Relaxed surfaces of BaZrTeO6 (P312)

Miller indices refer to the conventional cell with roughly a = 5.4 Å, c = 5.6 Å. A slab's termination, or an adsorbate's site, needn't be the most stable one. Unless it was free, the lattice is the bulk crystal's, which may come from another functional.

A (10-11) slab (3 Ba, 18 O, 3 Te and 3 Zr atoms), relaxed in r2SCAN+rVV10 with the first 9 atoms held:
27
Lattice="5.4395 0 0 2.7197 7.3317 0 0 0 25.3633" pbc="T T F"
O 6.062 4.346 11.51
O 1.766 1.383 11.611
Zr 5.439 2.422 12.089
O 4.296 0.691 12.437
Ba 2.72 5.583 12.69
O 3.673 3.073 13.028
Te 2.72 1.413 13.292
O 4.817 6.961 13.702
O 1.144 2.381 13.854
O 0.453 0.071 8.148
O 4.386 4.448 8.07
Zr 2.775 5.658 8.674
O 1.558 3.753 8.853
Ba 2.631 1.306 8.967
O 6.292 6.139 9.428
Te 5.421 4.429 9.657
O 4.789 2.644 10.148
O 3.849 5.384 10.396
O 6.906 5.429 15.133
O 3.315 1.305 15.173
Zr 5.31 6.757 15.716
O 4.13 4.968 15.792
Ba 5.448 2.679 16.147
Te 2.529 5.565 16.683
O 3.515 7.23 16.698
O 6.507 6.565 17.389
O 2.281 4.004 17.574

A (11-22) slab (6 Ba, 36 O, 6 Te and 6 Zr atoms), relaxed in r2SCAN+rVV10:
54
Lattice="7.8199 0 0 0 9.4215 0 0 0 26.2098" pbc="T T F"
O 4.306 9.241 7.384
O 2.209 7.001 8.028
O 5.257 6.869 8.202
O 2.204 2.465 8.291
O 5.546 2.82 8.323
Zr 3.857 1.602 8.42
Ba 0.421 0.212 8.562
Te 3.695 7.878 8.572
O 2.85 9.383 9.421
O 7.095 4.611 9.868
Ba 1.944 4.609 10.029
Zr 5.837 6.243 10.103
O 7.386 1.901 10.196
Te 5.896 3.123 10.178
O 7.231 7.835 10.217
O 4.522 1.794 10.383
O 4.617 4.535 10.392
O 3.987 7.254 10.361
O 1.013 9.335 11.824
O 1.215 6.596 11.937
Ba 3.7 0.012 12.121
O 6.184 3.027 12.095
Te 7.593 7.888 12.128
O 1.508 2.926 12.204
O 6.189 6.579 12.151
Zr 7.666 1.599 12.298
O 6.401 9.353 12.532
O 3.059 4.642 13.678
Zr 1.794 6.31 13.911
O 0.131 7.637 14.006
O 3.27 1.868 14.058
Te 1.866 3.177 14.082
Ba 5.759 4.722 14.089
O 3.275 7.738 14.115
O 0.424 1.885 14.273
O 0.626 4.624 14.385
O 5.472 2.544 15.849
O 4.937 6.504 15.827
O 4.842 9.246 15.818
O 2.228 3.124 15.992
O 2.074 6.612 16.014
Te 3.563 7.833 16.031
Zr 3.623 1.532 16.107
Ba 7.516 9.32 16.181
O 2.364 9.322 16.342
O 6.609 4.673 16.789
Te 5.765 3.167 17.638
Ba 1.218 4.922 17.648
Zr 5.602 6.313 17.79
O 7.255 7.175 17.919
O 3.914 7.531 17.887
O 4.202 2.159 18.008
O 7.251 2.291 18.182
O 5.154 4.53 18.826

A (2-1-12) slab (6 Ba, 36 O, 6 Te and 6 Zr atoms), relaxed in r2SCAN+rVV10:
54
Lattice="7.8199 0 0 0 9.4215 0 0 0 27.9978" pbc="T T F"
O 0.11 9.301 8.095
O 1.889 7.244 8.783
O 2.097 2.182 8.988
Ba 3.858 0.256 9.31
Zr 0.361 1.562 9.31
O 6.244 7.625 9.335
Te 0.314 7.92 9.394
O 5.993 1.774 9.656
O 5.491 4.56 9.832
O 0.75 9.364 10.579
O 0.052 3.135 10.665
Ba 2.238 4.646 10.784
O 0.217 6.614 10.811
Te 5.977 3.128 11.021
Zr 5.944 6.244 10.951
O 4.106 2.792 11.402
O 3.971 6.631 11.502
O 3.867 9.33 11.833
O 6.25 4.622 12.22
O 6.201 1.938 12.553
O 6.026 7.611 12.596
Te 4.171 7.839 13.022
Zr 4.214 1.554 13.117
Ba 0.147 9.388 13.215
O 2.282 7.736 13.4
O 2.17 1.792 13.596
O 1.856 4.559 13.719
O 4.577 9.27 14.279
O 4.263 6.503 14.401
O 4.151 3.025 14.597
Ba 6.286 4.678 14.783
Zr 2.219 6.265 14.881
Te 2.262 3.129 14.976
O 0.407 2.901 15.402
O 0.232 6.649 15.445
O 0.183 9.333 15.778
O 2.566 4.619 16.164
O 2.462 1.92 16.495
O 2.327 7.503 16.595
Zr 0.489 1.533 17.047
Te 0.457 7.838 16.977
O 6.216 1.904 17.187
Ba 4.195 9.357 17.214
O 6.381 7.846 17.333
O 5.683 4.653 17.419
O 0.942 9.271 18.165
O 0.441 6.485 18.342
Te 6.119 3.209 18.604
O 0.189 2.914 18.663
Ba 2.575 4.967 18.688
Zr 6.072 6.273 18.688
O 4.336 6.893 19.01
O 4.544 2.533 19.215
O 6.323 4.59 19.903

A (11-20) slab (4 Ba, 24 O, 4 Te and 4 Zr atoms), relaxed in r2SCAN+rVV10 with the first 14 atoms held:
36
Lattice="5.6181 0 0 0 9.4215 0 0 0 26.2468" pbc="T T F"
O 1.706 9.312 11.141
Zr 2.809 1.57 11.764
Ba 0 4.711 11.764
Te 2.809 7.851 11.764
O 3.912 9.312 12.386
O 3.912 6.582 12.717
O 3.912 2.949 12.907
O 1.706 7.66 13.339
O 1.706 1.871 13.53
O 1.706 4.601 13.861
Ba 0 0 14.483
Te 2.809 3.14 14.483
Zr 2.809 6.281 14.483
O 3.912 4.601 15.105
O 1.74 2.025 7.923
O 1.379 7.639 8.094
O 3.553 4.569 8.672
Zr 2.357 6.384 9.028
Ba 0.066 0.158 9.092
Te 2.307 3.233 9.134
O 1.068 4.685 9.154
O 3.739 2.209 10.002
O 3.764 7.657 10.097
O 1.348 2.634 10.712
O 1.676 6.531 10.97
O 3.942 1.82 15.277
O 4.27 7.344 15.534
O 1.854 2.946 16.149
O 1.879 6.92 16.244
Te 3.311 7.943 17.113
O 4.55 9.395 17.093
Zr 3.261 1.673 17.219
Ba 5.552 4.868 17.155
O 2.065 9.28 17.575
O 4.239 2.928 18.153
O 3.878 6.735 18.324

A (0001) slab (6 Ba, 36 O, 6 Te and 6 Zr atoms), relaxed in r2SCAN+rVV10:
54
Lattice="5.4395 0 0 0 9.4215 0 0 0 32.6542" pbc="T T F"
Ba 0.165 9.141 8.399
O 1.877 2.707 9.491
O 4.45 1.604 9.619
O 4.863 4.878 9.582
O 1.414 6.812 9.606
O 2.211 0.064 9.684
O 4.342 7.583 9.749
Zr 0.142 3.204 10.493
Te 2.833 1.585 10.721
Te 5.387 6.287 10.75
Zr 2.643 7.813 10.97
O 3.875 2.835 11.73
O 0.74 4.838 11.736
O 1.29 1.934 11.826
O 3.322 0.128 11.914
O 3.799 6.338 11.861
O 0.814 7.58 11.942
Ba 0.039 0.258 13.536
Ba 2.719 4.47 13.523
O 2.097 0.086 15.209
O 4.155 1.872 15.215
O 1.583 2.755 15.229
O 1.701 6.379 15.221
O 4.65 7.61 15.216
O 4.818 4.836 15.252
Zr 2.828 7.848 16.223
Te 0.103 6.278 16.301
Te 2.616 1.567 16.353
Zr 5.331 3.137 16.431
O 3.342 0.125 17.402
O 1.019 1.668 17.433
O 3.509 2.899 17.439
O 0.623 4.797 17.446
O 4.004 6.582 17.439
O 1.136 7.466 17.425
Ba 2.681 4.969 19.118
Ba 0.001 9.181 19.131
O 1.906 2.87 20.712
O 4.837 4.838 20.741
O 4.361 1.627 20.793
O 1.43 6.645 20.828
O 1.98 0.127 20.918
O 4.284 7.546 20.924
Zr 0.076 3.102 21.684
Te 2.772 1.577 21.904
Te 5.326 6.296 21.933
Zr 2.578 7.915 22.161
O 3.817 2.872 22.905
O 1.305 2.102 23.048
O 0.509 4.774 22.97
O 3.71 6.315 23.036
O 3.297 0.167 23.072
O 0.843 7.418 23.163
Ba 2.554 4.43 24.255

A (10-12) slab (10 Ba, 60 O, 10 Te and 10 Zr atoms), relaxed in r2SCAN+rVV10 with the first 36 atoms held:
90
Lattice="10.879 0 0 0 10.9693 0 0 0 27.9081" pbc="T T F"
O 4.817 7.892 11.722
O 10.257 7.892 11.722
Te 0 9.711 11.921
Te 5.439 9.711 11.921
O 0.954 0.396 12.218
O 6.393 0.396 12.218
Ba 0 2.877 12.725
Ba 5.439 2.877 12.725
O 1.766 6.19 12.737
O 7.205 6.19 12.737
O 3.864 10.44 12.77
O 9.303 10.44 12.77
O 4.296 5.264 13.289
O 9.735 5.264 13.289
Zr 0 7.013 13.53
Zr 5.439 7.013 13.53
O 0.622 9.021 13.616
O 6.062 9.021 13.616
O 2.098 3.846 14.135
O 7.537 3.846 14.135
Te 2.72 5.665 14.334
Te 8.159 5.665 14.334
O 3.673 7.319 14.631
O 9.113 7.319 14.631
O 4.486 2.144 15.149
O 9.925 2.144 15.149
Ba 2.72 9.801 15.138
Ba 8.159 9.801 15.138
O 1.144 6.394 15.183
O 6.583 6.394 15.183
O 1.576 1.218 15.701
O 7.015 1.218 15.701
Zr 2.72 2.967 15.942
Zr 8.159 2.967 15.942
O 3.342 4.975 16.029
O 8.781 4.975 16.029
O 1.759 3.529 8.101
O 7.368 3.601 8.076
Ba 10.751 0.427 8.205
O 4.288 2.554 8.493
O 9.886 2.664 8.54
Zr 5.555 4.215 8.914
O 5.727 6.096 9.024
O 0.579 6.29 8.992
Zr 0.181 4.468 9.081
O 7.873 1.029 9.243
O 2.015 1.071 9.347
Te 2.784 2.875 9.572
Te 8.281 2.901 9.574
O 3.743 4.464 10.069
O 9.176 4.547 10.063
Ba 2.86 6.916 10.191
Ba 7.918 6.876 10.256
O 4.472 10.165 10.339
O 9.923 10.236 10.309
O 6.657 3.474 10.504
O 1.249 3.603 10.593
O 1.562 9.307 10.855
O 7.048 9.291 10.944
Zr 2.757 0.075 11.051
Zr 8.143 0.127 11.077
O 3.382 2.042 11.236
O 8.832 2.112 11.285
O 10.205 10.772 16.567
Te 0.002 1.607 16.737
O 4.704 10.845 16.674
Te 5.426 1.662 16.755
O 0.899 3.287 17.033
O 6.457 3.279 17.132
O 1.589 8.838 17.341
Ba 0.063 5.845 17.395
Ba 5.386 5.813 17.407
O 6.935 8.906 17.425
O 9.286 2.342 17.636
O 3.926 2.471 17.596
O 4.215 8.212 17.702
O 9.584 8.24 17.781
O 6.129 0.89 18.438
Zr 0.023 9.855 18.355
Zr 5.296 9.903 18.424
O 0.514 0.864 18.471
Te 2.643 8.295 18.83
Te 8.05 8.51 18.894
O 2.514 6.493 19.014
O 7.79 6.782 19.357
O 9.171 9.951 19.566
Ba 8.217 1.362 19.66
O 3.666 9.645 19.676
O 1.116 8.855 19.814
O 6.68 9.393 19.903

A (21-31) slab (7 Ba, 42 O, 7 Te and 7 Zr atoms), relaxed in r2SCAN+rVV10 with the first 27 atoms held:
63
Lattice="7.8199 0 0 1.6393 10.8462 0 0 0 28.3238" pbc="T T F"
O 5.909 5.708 11.937
O 7.565 1.969 12.334
Zr 1.766 2.552 12.281
O 7.445 10.71 12.515
Ba 1.639 6.754 12.563
Te 7.694 0.11 12.846
O 1.762 0.522 12.832
O 3.786 2.873 12.77
O 5.19 7.895 12.992
O 1.872 9.228 13.635
O 3.529 5.489 14.031
Zr 5.549 6.072 13.978
O 1.769 3.384 14.213
Ba 5.423 10.274 14.261
Te 3.657 3.63 14.544
O 5.546 4.042 14.53
O 7.57 6.393 14.467
O 7.334 0.569 14.689
O 4.017 1.902 15.332
O 7.312 9.01 15.728
Zr 1.513 9.592 15.675
O 5.553 6.904 15.91
Ba 7.567 2.948 15.958
Te 7.441 7.15 16.241
O 1.51 7.562 16.227
O 3.534 9.913 16.164
O 3.298 4.089 16.386
O 3.168 8.492 8.25
O 8.036 3.475 8.816
O 3.451 4.44 8.98
Zr 3.427 6.808 8.989
Ba 3.808 10.697 9.346
O 1.502 6.045 9.36
O 5.5 6.741 9.369
O 5.1 0.651 9.637
Te 1.686 4.174 9.607
O 2.329 2.421 10.296
Ba 5.58 3.176 10.489
Zr 7.375 10.01 10.603
O 5.392 9.306 10.695
O 3.629 7.206 10.984
O 1.644 10.301 11.033
Te 5.569 7.424 11.137
O 7.419 7.893 11.127
O 1.211 4.392 11.443
O 7.771 5.412 16.945
Zr 3.727 2.3 17.364
O 9.369 10.54 17.582
O 1.716 1.683 17.689
O 3.706 0.18 17.84
Ba 3.486 6.373 17.791
O 5.7 1.973 17.866
Te 3.466 10.655 17.878
O 7.155 7.568 18.139
O 7.611 3.537 18.682
O 4.161 3.666 18.917
Zr 7.74 5.679 19.007
Ba 7.382 10.268 19.133
O 3.517 9.441 19.213
Te 5.929 3.182 19.437
O 1.655 6.023 19.489
O 6.15 4.905 20.226
O 5.924 1.803 20.606

A (21-32) slab (14 Ba, 84 O, 14 Te and 14 Zr atoms), relaxed in r2SCAN+rVV10 with the first 48 atoms held:
126
Lattice="12.244 0 0 -0.3226 15.6364 0 0 0 26.404" pbc="T T F"
Zr 10.794 6.026 11.486
Zr 10.632 13.844 11.486
O 0.625 5.709 11.624
O 0.464 13.527 11.624
O 10.283 3.994 11.68
O 10.122 11.812 11.68
O 8.719 5.979 11.829
O 8.557 13.798 11.829
Te 8.377 4.084 11.987
O 6.471 4.404 11.989
Te 8.216 11.902 11.987
O 6.31 12.222 11.989
O 3.591 2.221 12.412
O 8.33 2.194 12.391
O 3.43 10.04 12.412
O 8.169 10.012 12.391
Ba 12.083 2.141 12.489
Ba 11.921 9.96 12.489
Zr 3.544 0.199 12.99
Zr 3.383 8.018 12.99
O 5.458 7.701 13.128
O 5.297 15.519 13.128
O 2.873 5.986 13.184
O 2.711 13.804 13.184
O 1.469 0.153 13.332
O 1.308 7.971 13.332
Te 0.966 6.076 13.491
O 11.304 6.396 13.493
Te 0.805 13.894 13.491
O 11.143 14.214 13.493
O 0.919 4.186 13.895
O 8.424 4.213 13.915
O 0.758 12.004 13.895
O 8.263 12.032 13.915
Ba 4.672 4.133 13.993
Ba 4.511 11.952 13.993
Zr 8.377 2.191 14.494
Zr 8.216 10.01 14.494
O 10.452 1.875 14.632
O 10.291 9.693 14.632
O 7.867 0.16 14.688
O 7.706 7.978 14.688
O 6.302 2.145 14.836
O 6.141 9.963 14.836
Te 5.961 0.249 14.995
O 4.054 0.569 14.997
Te 5.799 8.067 14.995
O 3.893 8.388 14.997
O 0.118 0.482 8.063
O 0.669 3.987 8.055
O 1.166 11.939 8.088
O 0.258 7.968 8.259
Ba 10.123 3.937 8.455
O 9.149 7.922 8.487
O 9.274 0.813 8.606
O 3.144 1.83 8.62
Zr 1.128 2.251 8.622
Zr 0.933 10.191 8.616
O 2.903 9.46 8.657
Te 10.829 8.098 9.123
O 11.152 9.954 9.167
Te 10.898 0.394 9.284
Ba 2.052 6.014 9.395
O 5.905 5.98 9.369
O 11.031 6.123 9.442
O 10.791 14.163 9.423
Ba 2.291 13.726 9.472
O 5.487 13.731 9.486
O 11.476 2.189 9.675
Zr 5.794 11.962 10.033
O 5.477 2.066 10.138
O 8.058 3.816 10.093
Zr 5.916 4.259 10.052
O 5.271 9.791 10.148
O 7.841 11.566 10.146
O 3.831 4.035 10.269
O 3.68 11.742 10.296
Te 3.604 2.107 10.466
Te 3.387 9.847 10.457
O 1.686 2.338 10.606
Ba 7.108 7.971 10.638
O 1.456 10.16 10.608
Ba 7.112 0.023 10.756
O 3.568 0.206 10.89
O 3.301 7.953 10.912
O 10.673 8.075 11.028
O 10.66 0.274 11.187
O 5.704 6.205 15.347
O 5.565 13.981 15.307
O 1.045 6.23 15.411
O 0.912 14.031 15.447
Ba 9.227 13.967 15.625
Ba 9.414 5.98 15.667
Zr 1.04 4.19 15.994
O 2.712 11.279 16.006
Zr 0.768 12.045 16.006
O 2.875 3.279 16.114
O 0.305 9.94 16.123
O 0.446 2.139 16.183
Te 10.775 2.261 16.441
O 8.963 2.835 16.42
Te 10.658 10.008 16.437
O 8.762 10.426 16.513
O 11.275 4.119 16.641
O 10.984 11.881 16.595
O 5.23 4.127 16.78
O 6.036 0.264 16.912
Ba 2.135 8.161 16.863
O 5.05 11.901 16.88
Ba 2.428 0.636 16.966
O 5.841 8.154 16.952
O 10.639 0.698 17.347
Zr 6.016 6.031 17.404
Zr 5.756 13.895 17.359
O 10.587 8.553 17.5
O 2.053 5.145 17.609
O 7.822 5.888 17.644
Te 3.329 11.879 17.723
O 7.437 13.127 17.673
Te 3.637 4.091 17.77
O 1.534 12.45 17.913
Ba 6.73 10.404 18.013
O 3.935 13.537 18.433
O 3.341 2.599 18.743
O 3.569 10.355 18.674
O 4.45 5.503 18.768
